Relaxed structures from a DFT study of these cases:
- an O vacancy with added 2 H near the interface of amorphous Al2O3 on amorphous InGaZn4O7
- an O vacancy near the interface of amorphous Al2O3 on amorphous InGaZn4O7

They can include metastable forms and reference structures, such as a clean host or a free molecule. Learned potentials proposed many of the starting structures, and made any amorphous part.

A periodic cell (Al52Ga11H2In11O154Zn44, charge +2), relaxed in r2SCAN:
274
Lattice="11 0 0 0 11 0 0 0 25.5228" pbc="T T T"
Al 3.653 1.379 0.043
Zn 0.452 1.115 0.087
Zn 3.543 4.45 0.075
O 5.572 4.023 0.217
O 8.675 7.675 0.161
Zn 5.055 8.669 0.336
Al 10.652 4.397 0.367
Ga 6.664 0.431 0.53
Zn 2.229 7.097 0.468
O 7.061 9.666 0.567
In 7.303 5.739 0.752
Zn 10.45 8.554 0.845
O 3.198 8.899 0.806
O 2.926 5.64 1.435
O 5.892 7.244 1.394
Zn 8.643 2.134 1.514
O 4.003 1.874 1.707
O 10.462 1.489 1.814
O 7.827 3.86 1.996
O 6.882 1.285 2.148
O 10.866 4.421 2.117
O 0.906 7.604 2.053
In 7.72 8.378 2.123
In 5.729 3.143 2.292
Zn 4.41 6.513 2.416
O 8.323 6.427 2.538
Zn 1.318 5.697 2.623
O 9.699 9.221 2.588
Zn 2.424 8.922 2.698
Zn 10.76 10.858 2.825
Ga 3.076 0.944 3.049
O 1.699 10.679 3.031
Zn 0.365 2.709 3.155
O 4.907 4.866 3.287
In 8.938 4.74 3.627
O 7.036 9.607 3.627
Zn 10.551 7.742 3.677
O 3.824 7.911 3.659
O 2.194 2.427 3.789
O 4.42 10.973 3.835
Zn 6.297 0.645 3.918
O 5.542 2.527 4.385
O 2.001 5.446 4.437
Zn 5.328 8.932 4.465
O 10.206 0.061 4.739
O 10.206 3.255 4.685
In 3.461 3.826 4.671
Ga 8.576 10.034 4.667
Zn 5.774 5.74 4.807
O 10.054 6.153 4.86
O 0.976 8.344 4.911
Zn 2.651 7.271 5.123
O 7.599 5.008 5.297
Zn 0.952 10.279 5.344
O 7.646 0.433 5.437
O 9.086 8.445 5.388
O 6.372 7.386 5.552
Zn 4.269 0.457 5.731
In 0.416 4.755 5.718
Zn 9.442 1.601 5.903
Ga 8.136 6.826 5.864
O 4.679 4.676 6.08
O 2.426 0.207 6.197
In 6.448 3.234 6.221
O 5.129 9.748 6.204
O 1.888 3.561 6.643
In 10.747 7.89 6.676
O 3.285 7.743 6.869
O 5.362 1.459 7.027
Zn 6.615 10.835 7.011
Zn 1.568 1.644 7.055
O 8.202 2.47 7.157
Zn 5.386 8.163 7.282
O 0.606 6.097 7.406
O 0.704 9.545 7.405
O 10.72 1.493 7.536
Zn 2.787 9.583 7.468
O 8.885 7.049 7.623
Zn 4.669 5.115 7.97
O 6.209 4.001 8.243
Zn 2.368 6.764 8.227
O 6.781 9.567 8.447
Zn 9.729 2.876 8.534
Ga 1.982 3.838 8.517
O 5.614 6.734 8.539
Zn 4.248 1.197 8.602
Zn 0.042 10.881 8.647
Zn 7.026 2.343 8.817
O 2.568 2.122 8.888
Zn 10.253 5.716 8.94
O 3.864 10.303 8.92
Zn 7.223 5.559 8.98
O 3.118 5.126 9.132
In 8.397 8.502 9.229
O 8.788 4.494 9.311
O 0.39 3.995 9.394
O 9.532 10.175 9.697
O 2.293 7.788 9.794
O 5.716 1.381 9.937
O 8.601 2.058 10.072
Zn 5.707 10.222 10.093
O 10.395 7.183 10.202
O 1.175 10.988 10.243
O 7.526 7.047 10.424
Zn 5.513 7.285 10.397
In 2.848 9.618 10.698
Ga 8.571 0.39 10.839
In 2.154 1.708 10.989
Ga 1.045 7.291 11.022
Ga 8.445 3.684 11.113
Zn 3.461 5.114 11.24
O 4.76 8.838 11.244
O 6.616 3.927 11.303
O 7.21 10.327 11.331
Ga 5.424 2.487 11.378
Zn 0.426 4.403 11.367
Zn 10.806 10.028 11.427
O 3.718 3.194 11.498
O 3.497 0.321 11.806
O 9.623 4.955 11.818
Zn 8.972 6.943 11.758
O 4.939 6.143 11.939
O 1.692 5.8 12.006
O 1.19 8.822 12.032
O 9.774 0.438 12.213
O 0.728 2.674 12.155
O 9.406 8.648 12.635
Zn 6.47 5.307 12.76
O 8.449 2.658 12.864
Zn 4.739 7.843 12.988
Zn 7.755 9.584 13.03
O 5.649 1.628 13.104
Ga 10.186 2.009 13.148
Al 4.134 0.538 13.408
O 8.006 6.232 13.595
Zn 0.014 8.588 13.687
Zn 9.675 5.285 13.785
O 3.007 7.539 13.864
Zn 4.306 3.28 14.037
Al 1.997 6.086 14.012
Ga 7.109 2.43 14.1
Zn 1.582 2.689 14.145
O 6.342 8.317 14.103
O 2.715 4.442 14.208
O 0.215 6.668 14.213
O 3.208 1.674 14.279
O 6.176 4.08 14.313
O 4.228 9.985 14.321
O 0.223 1.25 14.412
O 10.507 3.714 14.375
O 7.207 10.636 14.598
O 1.236 9.62 14.835
Al 2.859 8.923 14.934
Al 7.579 7.312 14.959
Al 5.784 9.761 15.244
Al 0.373 0.002 15.553
O 7.794 1.896 15.747
O 9.053 7.827 15.829
O 9.715 10.428 15.948
Al 8.131 0.189 15.961
Al 5.884 4.773 16.041
O 4.349 5.711 16.002
O 1.817 6.02 15.981
Al 0.173 6.712 16.044
O 4.575 3.26 16.137
Al 10.736 3.764 16.097
Al 2.954 4.451 16.131
O 6.856 6.36 16.237
O 1.479 3.268 16.254
O 5.311 0.166 16.541
O 10.078 5.412 16.551
O 3.186 8.415 16.585
O 6.352 8.902 16.697
O 7.37 4.141 16.97
Al 9.733 8.971 16.959
O 0.907 0.529 17.067
Al 4.817 1.793 17.082
O 0.327 8.187 17.073
O 9.843 2.843 17.236
Al 3.502 6.51 17.395
Al 1.594 2.008 17.525
Al 7.942 2.527 17.517
Al 8.494 5.404 17.472
O 7.727 0.032 17.713
Al 6.401 7.474 17.797
Al 1.921 8.656 17.82
O 3.269 1.561 17.938
O 3.063 4.737 17.924
Al 6.066 10.255 17.96
O 6.14 2.332 18.198
O 5.009 6.571 18.442
O 7.77 6.627 18.559
O 2.423 7.208 18.636
O 9.476 9.443 18.661
O 2.217 10.034 18.843
O 1.071 2.947 18.936
O 9.151 4.59 19.047
O 8.766 1.912 19.107
Al 10.169 3.089 19.084
O 5.972 8.837 19.086
Al 8.928 0.148 19.223
Al 3.316 0.355 19.234
O 5.074 0.143 19.308
Al 2.488 4.184 19.461
Al 5.715 3.108 19.703
O 6.428 4.701 20.041
Al 10.005 8.506 20.044
O 3.916 3.117 20.128
O 1.138 5.3 20.088
Al 8.168 5.643 20.087
Al 5.168 5.943 20.084
O 0.728 8.409 20.165
O 10.683 0.255 20.272
Al 2.028 6.972 20.344
Al 1.191 10.141 20.417
O 9.351 6.987 20.452
Al 5.021 8.661 20.574
O 7.752 10.818 20.558
O 3.556 5.593 20.676
O 2.46 0.423 20.794
Al 6.095 0.353 20.813
O 10.488 3.048 20.965
O 3.299 8.341 21.019
O 5.899 2.074 21.145
O 5.819 7.17 21.214
Al 0.563 4.36 21.423
O 9.511 9.188 21.636
Al 10.741 1.43 21.659
O 5.296 10.014 21.657
Al 4.269 2.623 21.854
O 8.301 5.549 21.961
O 2.156 3.787 22.11
O 1.822 6.652 22.178
Al 9.018 7.305 22.159
Al 8.391 10.481 22.223
O 0.974 10.043 22.368
O 9.246 1.123 22.548
Al 3.247 5.34 22.535
Al 2.362 0.307 22.576
O 3.957 1.157 22.813
Al 2.95 8.069 22.788
O 1.073 1.596 22.935
O 4.699 4.081 22.851
O 10.719 4.828 22.946
O 6.849 0.316 23.029
O 7.633 7.919 23.005
Al 8.952 4.494 23.125
Al 5.958 7.231 23.082
O 4.184 6.812 23.239
O 10.421 7.503 23.264
Al 10.614 9.315 23.345
Al 5.096 10.569 23.386
O 7.589 3.363 23.459
O 3.266 9.825 23.508
Al 7.922 1.616 23.598
Al 0.783 6.375 23.657
Al 1.642 3.22 23.8
O 8.973 9.931 23.898
Al 6.041 4.228 23.998
O 5.76 8.864 24.081
O 2.134 5.112 24.173
O 6.602 5.873 24.208
O 1.849 7.882 24.299
Al 7.755 8.825 24.563
O 3.051 2.797 24.795
Al 2.152 9.628 25.017
O 5.072 0.404 25.104
O 0.318 3.038 25.061
H 9.077 4.567 25.076
O 0.304 9.751 25.079
O 8.036 1.434 25.317
H 10.111 6.576 25.349
O 10.971 6.077 25.365
O 2.227 0.361 25.491

A periodic cell (Al52Ga11H2In11O154Zn44, charge +2), relaxed in r2SCAN:
274
Lattice="11 0 0 0 11 0 0 0 25.5228" pbc="T T T"
Zn 3.702 4.363 0.011
Al 3.602 1.374 0.099
O 5.608 3.727 0.125
H 9.164 4.589 0.147
O 8.605 7.689 0.23
Zn 0.58 1.367 0.288
Zn 2.265 6.943 0.351
Zn 5.104 8.557 0.441
Al 10.796 4.552 0.485
Zn 10.56 7.87 0.511
Ga 6.624 0.449 0.597
O 7.018 9.684 0.668
O 3.217 8.826 0.763
In 7.73 5.731 0.918
O 3.07 5.582 1.379
Zn 8.629 2.215 1.549
O 6.07 7.149 1.465
O 3.93 1.89 1.744
O 10.453 1.544 1.891
O 0.916 7.546 2.078
O 6.873 1.328 2.182
O 7.798 3.91 2.2
O 0.006 4.452 2.238
In 7.783 8.421 2.2
In 5.705 3.153 2.326
Zn 4.502 6.485 2.413
Zn 1.499 5.682 2.641
Zn 2.398 8.874 2.645
O 8.73 6.548 2.664
Zn 10.781 10.852 2.848
O 9.592 9.318 2.969
O 1.715 10.657 2.962
Ga 3.07 0.921 3.104
Zn 0.39 2.735 3.255
O 4.904 4.848 3.348
Zn 10.556 7.656 3.589
O 3.825 7.885 3.62
O 6.989 9.568 3.701
In 9 4.767 3.779
O 4.442 10.951 3.828
Zn 6.342 0.593 3.924
O 2.202 2.387 3.884
O 5.495 2.486 4.432
O 2.043 5.439 4.493
Zn 5.284 8.937 4.473
Ga 8.69 9.995 4.632
In 3.48 3.791 4.741
O 10.319 0.135 4.813
O 10.255 3.318 4.781
Zn 5.767 5.739 4.867
O 0.973 8.339 4.872
O 10.037 6.25 5.074
Zn 2.664 7.287 5.114
O 7.715 0.418 5.39
O 7.594 5.019 5.35
Zn 0.996 10.265 5.37
O 6.376 7.383 5.581
Zn 4.337 0.529 5.709
In 0.462 4.799 5.793
O 8.984 8.588 5.772
Zn 9.478 1.556 5.945
Ga 8.142 6.86 5.965
O 4.705 4.651 6.134
O 2.489 0.233 6.183
In 6.486 3.226 6.228
O 5.073 9.752 6.227
O 1.925 3.559 6.68
In 10.782 7.887 6.652
O 3.324 7.706 6.862
Zn 6.675 10.785 6.934
Zn 1.586 1.638 7.041
O 5.44 1.443 7.058
O 8.242 2.452 7.161
Zn 5.422 8.15 7.278
O 0.815 9.501 7.409
Zn 2.924 9.59 7.388
O 0.647 6.128 7.473
O 10.767 1.475 7.591
O 8.816 6.903 7.755
Zn 4.728 5.101 8.017
O 6.283 4.007 8.255
Zn 2.411 6.782 8.253
O 6.787 9.556 8.409
Zn 9.76 2.858 8.544
Ga 2.029 3.821 8.545
Zn 4.277 1.175 8.586
O 5.65 6.734 8.55
Zn 0.104 10.824 8.625
Zn 7.042 2.317 8.804
O 2.616 2.108 8.923
Zn 7.335 5.598 8.887
O 3.895 10.289 8.932
Zn 10.291 5.703 8.972
O 3.163 5.108 9.16
In 8.382 8.494 9.211
O 8.837 4.456 9.338
O 0.443 3.978 9.425
O 9.58 10.126 9.673
O 5.727 1.369 9.941
O 2.384 7.716 9.875
Zn 5.714 10.201 10.049
O 8.616 2.025 10.063
O 10.458 7.145 10.255
O 1.193 10.949 10.251
O 7.557 7.037 10.445
Zn 5.555 7.268 10.401
In 2.872 9.597 10.687
Ga 8.607 0.351 10.785
In 2.155 1.681 10.988
Ga 8.457 3.662 11.095
Ga 1.096 7.254 11.07
Zn 3.477 5.107 11.212
O 4.789 8.828 11.248
O 7.25 10.267 11.249
O 6.63 3.888 11.327
Ga 5.427 2.468 11.368
Zn 0.456 4.371 11.383
Zn 10.826 9.976 11.41
O 3.731 3.189 11.6
Zn 9.018 6.903 11.74
O 3.486 0.301 11.815
O 9.653 4.91 11.825
O 4.951 6.117 11.934
O 1.721 5.759 12.059
O 1.22 8.801 12.064
O 9.767 0.377 12.205
O 0.73 2.626 12.166
Zn 6.487 5.288 12.74
O 9.432 8.596 12.664
O 8.456 2.629 12.852
Zn 4.72 7.805 12.95
Zn 7.798 9.563 12.947
O 5.634 1.589 13.086
Ga 10.179 1.955 13.12
Al 4.122 0.532 13.408
O 8.034 6.17 13.577
Zn 0.042 8.565 13.7
Zn 9.708 5.234 13.771
Zn 4.233 3.287 13.948
O 3.018 7.51 13.887
Ga 7.071 2.426 14.037
Al 1.992 6.061 14.031
O 6.378 8.27 14.027
Zn 1.544 2.645 14.173
O 0.225 6.634 14.23
O 3.19 1.648 14.304
O 6.111 4.051 14.29
O 2.629 4.394 14.275
O 4.25 9.964 14.305
O 0.184 1.216 14.43
O 10.524 3.662 14.381
O 7.225 10.642 14.509
Al 7.625 7.277 14.902
Al 2.874 8.914 14.925
O 1.255 9.608 14.864
Al 5.846 9.696 15.101
Al 0.38 10.981 15.575
O 7.731 1.89 15.679
Al 8.177 0.208 15.847
O 9.106 7.751 15.812
O 4.311 5.691 15.945
O 9.713 10.377 15.912
Al 5.821 4.732 16.009
O 1.81 6.045 16.044
Al 10.675 3.691 16.106
Al 0.119 6.687 16.055
O 4.505 3.237 16.152
Al 2.918 4.407 16.158
O 6.871 6.31 16.167
O 1.413 3.259 16.389
O 10.034 5.347 16.529
O 6.539 8.923 16.544
O 5.235 0.148 16.58
O 3.186 8.422 16.587
Al 9.704 8.942 16.95
O 7.257 4.079 17.012
O 0.857 0.53 17.099
Al 4.704 1.776 17.095
O 0.299 8.174 17.099
O 9.711 2.759 17.198
Al 3.442 6.544 17.3
Al 8.418 5.362 17.397
Al 7.815 2.413 17.483
O 7.753 0.156 17.631
Al 1.489 2.003 17.674
Al 6.416 7.484 17.663
Al 1.895 8.675 17.8
Al 6.173 10.262 17.789
O 3.088 4.755 17.927
O 3.201 1.551 18.044
O 6.048 2.211 18.231
O 5 6.621 18.296
O 7.755 6.632 18.474
O 2.413 7.233 18.633
O 9.374 9.449 18.64
O 5.961 8.9 18.856
O 2.131 10.033 18.869
Al 10.014 3.055 19.007
O 9.139 4.6 19.002
O 0.793 2.795 19.111
Al 8.867 0.17 19.247
O 8.63 1.94 19.17
Al 3.213 0.349 19.331
Al 2.804 4.431 19.572
Al 5.776 3.123 19.708
O 4.867 10.893 19.729
Al 5.263 6.083 19.946
O 6.449 4.762 19.971
Al 8.154 5.657 20.01
Al 9.899 8.521 20.038
O 3.999 3.168 20.097
O 1.265 5.267 20.087
O 0.628 8.406 20.189
O 10.558 0.227 20.266
Al 1.963 7.066 20.327
Al 4.913 8.958 20.297
O 9.263 7.001 20.42
Al 1.095 10.132 20.436
O 3.711 5.658 20.645
O 7.675 10.813 20.569
O 2.265 0.48 20.816
O 5.842 7.415 20.913
O 3.24 8.502 20.938
Al 6.064 0.379 21.081
O 5.931 2.136 21.16
O 10.264 3.075 21.208
Al 0.76 4.154 21.305
O 9.397 9.119 21.65
Al 10.746 1.331 21.705
Al 4.251 2.718 21.864
O 8.407 5.418 21.874
O 5.465 9.716 21.861
O 2.386 3.694 22.028
O 1.919 6.687 22.118
Al 9.001 7.191 22.169
Al 8.371 10.459 22.21
O 0.835 10.131 22.388
Al 9.272 4.066 22.471
Al 3.452 5.442 22.524
Al 2.318 0.355 22.599
O 9.276 1.008 22.602
Al 5.825 7.935 22.633
O 4.019 1.104 22.661
Al 2.948 8.143 22.717
O 1.066 1.692 22.917
O 4.871 4.143 22.852
O 10.979 4.728 22.866
O 6.797 0.394 22.967
O 4.337 7.018 23.07
O 7.545 7.665 23.106
O 10.428 7.435 23.215
O 7.851 3.302 23.371
Al 10.555 9.257 23.401
O 3.222 9.889 23.491
Al 5.035 10.622 23.489
Al 0.848 6.334 23.607
Al 7.983 1.566 23.653
Al 1.679 3.325 23.778
H 7.28 6.318 23.878
O 8.847 9.843 23.881
Al 6.252 4.099 24.007
O 2.389 5.131 24.046
O 1.939 7.867 24.212
O 5.806 8.996 24.177
O 6.888 5.652 24.495
O 3.061 2.729 24.715
Al 7.669 8.796 24.659
Al 2.092 9.566 25.033
O 5.04 0.453 25.134
O 0.432 3.182 25.125
O 0.261 9.497 25.089
O 8.014 1.417 25.364
O 0.315 6.09 25.366
O 2.159 0.335 25.483

A periodic cell (Al52Ga11H2In11O154Zn44), relaxed in r2SCAN:
274
Lattice="11 0 0 0 11 0 0 0 25.5228" pbc="T T T"
O 2.189 0.308 -0.002
Zn 3.558 4.378 0.041
Al 3.632 1.341 0.065
O 5.515 3.87 0.163
O 8.53 7.751 0.177
Zn 0.555 1.27 0.269
Zn 2.233 6.963 0.393
Zn 10.501 7.836 0.446
Zn 5.103 8.67 0.413
Ga 6.661 0.518 0.543
H 9.328 3.771 0.476
Al 10.833 4.399 0.543
In 7.501 5.841 0.589
O 6.996 9.737 0.597
O 3.216 8.835 0.783
Zn 8.675 2.441 1.299
O 3.029 5.609 1.422
O 6.038 7.216 1.464
O 3.947 1.889 1.717
O 10.46 1.563 1.881
O 0.93 7.589 2.043
O 6.933 1.456 2.111
O 7.643 4.196 2.066
In 7.788 8.46 2.135
In 5.691 3.237 2.293
O 0.06 4.456 2.3
Zn 4.485 6.529 2.4
O 8.881 6.676 2.599
Zn 2.387 8.908 2.632
Zn 1.473 5.741 2.674
Zn 10.757 10.906 2.828
O 9.572 9.393 2.962
Ga 3.083 0.954 3.083
O 1.712 10.682 3.052
Zn 0.362 2.724 3.274
O 4.826 4.89 3.365
Zn 10.508 7.679 3.498
In 8.961 4.858 3.645
O 3.817 7.925 3.629
O 6.985 9.606 3.652
Zn 6.372 0.665 3.839
O 4.465 10.998 3.816
O 2.201 2.405 3.888
O 5.528 2.529 4.396
Zn 5.295 8.982 4.441
O 1.998 5.484 4.533
Ga 8.683 10.027 4.612
O 10.18 3.368 4.748
In 3.439 3.839 4.739
O 10.322 0.175 4.819
O 0.942 8.365 4.819
Zn 5.741 5.763 4.852
O 9.974 6.297 5.105
Zn 2.644 7.326 5.103
O 7.573 5.034 5.271
Zn 1.04 10.311 5.261
O 7.704 0.454 5.36
O 6.371 7.399 5.571
Zn 4.348 0.548 5.694
In 0.387 4.822 5.783
O 8.94 8.65 5.813
Zn 9.461 1.594 5.922
Ga 8.144 6.872 5.933
O 4.685 4.664 6.135
O 2.494 0.253 6.181
In 6.49 3.257 6.192
O 5.092 9.774 6.212
In 10.777 7.936 6.587
O 1.864 3.583 6.672
O 3.298 7.744 6.855
Zn 6.682 10.809 6.913
O 5.438 1.474 7.047
Zn 1.564 1.65 7.026
O 8.233 2.479 7.156
Zn 5.396 8.168 7.255
O 0.803 9.521 7.406
Zn 2.88 9.62 7.401
O 0.612 6.173 7.457
O 10.75 1.498 7.596
O 8.753 6.893 7.752
Zn 4.717 5.121 8.014
O 6.288 4.046 8.231
Zn 2.383 6.801 8.236
O 6.787 9.617 8.427
Zn 9.742 2.877 8.549
Ga 2.009 3.84 8.533
O 5.62 6.771 8.547
Zn 4.272 1.192 8.574
Zn 0.079 10.84 8.618
Zn 7.024 2.346 8.789
O 2.603 2.126 8.898
Zn 7.332 5.636 8.861
O 3.886 10.309 8.928
Zn 10.271 5.734 8.951
O 3.143 5.131 9.146
In 8.376 8.511 9.17
O 8.826 4.478 9.347
O 0.427 4.01 9.42
O 9.552 10.149 9.682
O 5.718 1.396 9.936
O 2.372 7.741 9.859
O 8.591 2.047 10.069
Zn 5.719 10.23 10.068
O 1.191 10.973 10.239
O 10.44 7.164 10.252
O 7.544 7.079 10.434
Zn 5.541 7.288 10.404
In 2.867 9.616 10.687
Ga 8.585 0.376 10.813
In 2.159 1.704 10.977
Ga 8.441 3.685 11.101
Ga 1.085 7.276 11.054
Zn 3.475 5.117 11.225
O 6.618 3.912 11.336
O 4.783 8.85 11.253
O 7.21 10.342 11.328
Ga 5.429 2.48 11.382
Zn 0.422 4.405 11.378
Zn 10.813 10.002 11.4
O 3.726 3.196 11.536
Zn 8.992 6.951 11.744
O 3.495 0.321 11.811
O 9.62 4.946 11.84
O 4.945 6.145 11.944
O 1.708 5.78 12.042
O 1.203 8.822 12.044
O 9.793 0.428 12.184
O 0.735 2.666 12.156
O 9.403 8.65 12.65
Zn 6.479 5.309 12.757
O 8.455 2.643 12.869
Zn 4.734 7.845 12.98
Zn 7.744 9.58 13.017
O 5.645 1.619 13.114
Ga 10.187 1.992 13.128
Al 4.129 0.534 13.412
O 8.003 6.231 13.604
Zn 0.014 8.59 13.684
Zn 9.669 5.284 13.791
O 3.008 7.531 13.871
Zn 4.298 3.275 14.009
Al 1.999 6.074 14.012
Ga 7.109 2.427 14.098
Zn 1.575 2.681 14.139
O 6.335 8.317 14.102
O 2.712 4.43 14.216
O 0.217 6.671 14.217
O 3.201 1.665 14.286
O 6.172 4.073 14.311
O 4.223 9.982 14.326
O 0.206 1.244 14.411
O 10.519 3.719 14.375
O 7.201 10.632 14.596
O 1.235 9.621 14.833
Al 2.855 8.918 14.936
Al 7.567 7.31 14.96
Al 5.78 9.756 15.247
Al 0.361 10.994 15.549
O 7.789 1.887 15.746
O 9.037 7.819 15.833
O 9.704 10.418 15.943
Al 8.12 0.181 15.963
Al 5.876 4.768 16.034
O 4.337 5.696 15.995
O 1.814 6.008 15.984
Al 0.175 6.707 16.044
O 4.572 3.248 16.129
Al 10.741 3.763 16.096
Al 2.956 4.427 16.129
O 1.479 3.251 16.245
O 6.83 6.36 16.228
O 5.305 0.156 16.545
O 10.079 5.412 16.554
O 3.175 8.408 16.584
O 6.352 8.899 16.696
O 7.37 4.142 16.954
Al 9.72 8.963 16.957
O 0.892 0.522 17.061
Al 4.813 1.783 17.078
O 0.319 8.187 17.061
O 9.837 2.846 17.225
Al 3.482 6.489 17.388
Al 1.596 1.992 17.518
Al 7.941 2.529 17.511
Al 8.494 5.396 17.478
O 7.718 0.019 17.711
Al 6.384 7.467 17.791
Al 1.911 8.648 17.824
O 3.267 1.534 17.927
O 3.054 4.716 17.919
Al 6.057 10.253 17.975
O 6.141 2.325 18.181
O 4.993 6.558 18.423
O 7.761 6.625 18.549
O 2.397 7.188 18.621
O 9.457 9.431 18.654
O 2.211 10.03 18.832
O 1.071 2.932 18.915
O 9.136 4.581 19.04
O 8.762 1.903 19.088
Al 10.17 3.082 19.079
O 5.936 8.825 19.073
Al 8.917 0.14 19.225
Al 3.311 0.347 19.245
O 5.07 0.14 19.335
Al 2.482 4.174 19.471
Al 5.713 3.09 19.692
O 6.413 4.69 20.005
Al 9.983 8.497 20.043
O 3.915 3.087 20.099
O 1.103 5.282 20.056
Al 8.155 5.638 20.089
Al 5.152 5.926 20.067
O 0.706 8.403 20.128
O 10.66 0.237 20.263
Al 1.985 6.948 20.329
O 9.349 6.973 20.447
Al 1.171 10.125 20.414
O 7.737 10.801 20.545
O 3.53 5.573 20.632
Al 4.985 8.643 20.564
O 2.427 0.405 20.788
Al 6.088 0.338 20.877
O 10.498 3.029 20.926
O 3.252 8.337 20.985
O 5.907 2.076 21.135
O 5.8 7.159 21.181
Al 0.54 4.356 21.416
O 9.481 9.163 21.629
Al 10.732 1.429 21.651
O 5.277 9.968 21.669
Al 4.26 2.61 21.834
O 8.25 5.567 21.932
O 2.149 3.759 22.043
O 1.767 6.62 22.149
Al 8.985 7.313 22.162
Al 8.396 10.485 22.212
O 0.939 10.019 22.363
O 9.223 1.129 22.511
Al 3.242 5.334 22.505
Al 2.338 0.285 22.577
O 3.96 1.115 22.748
O 4.692 4.075 22.791
Al 2.892 8.059 22.757
O 1.067 1.588 22.912
O 10.704 4.798 22.938
O 6.821 0.331 22.97
O 7.593 7.912 23.017
O 4.146 6.839 23.15
Al 5.91 7.235 23.072
Al 8.895 4.631 23.204
O 10.388 7.472 23.285
Al 10.599 9.285 23.394
Al 5.054 10.558 23.396
Al 7.894 1.654 23.547
O 7.573 3.402 23.464
O 3.224 9.822 23.507
Al 0.746 6.298 23.688
Al 1.691 3.204 23.763
O 8.943 9.934 23.881
Al 5.993 4.216 23.996
O 2.238 5.065 24.097
O 5.735 8.876 24.107
O 6.387 5.899 24.219
O 1.871 7.824 24.264
Al 7.671 8.889 24.551
O 3.105 2.716 24.711
H 8.818 5.332 24.691
Al 2.104 9.556 25.036
O 5.06 0.41 25.101
O 0.519 3.095 25.127
O 0.273 9.526 25.111
O 8.028 1.436 25.259
O 0.183 6.005 25.437
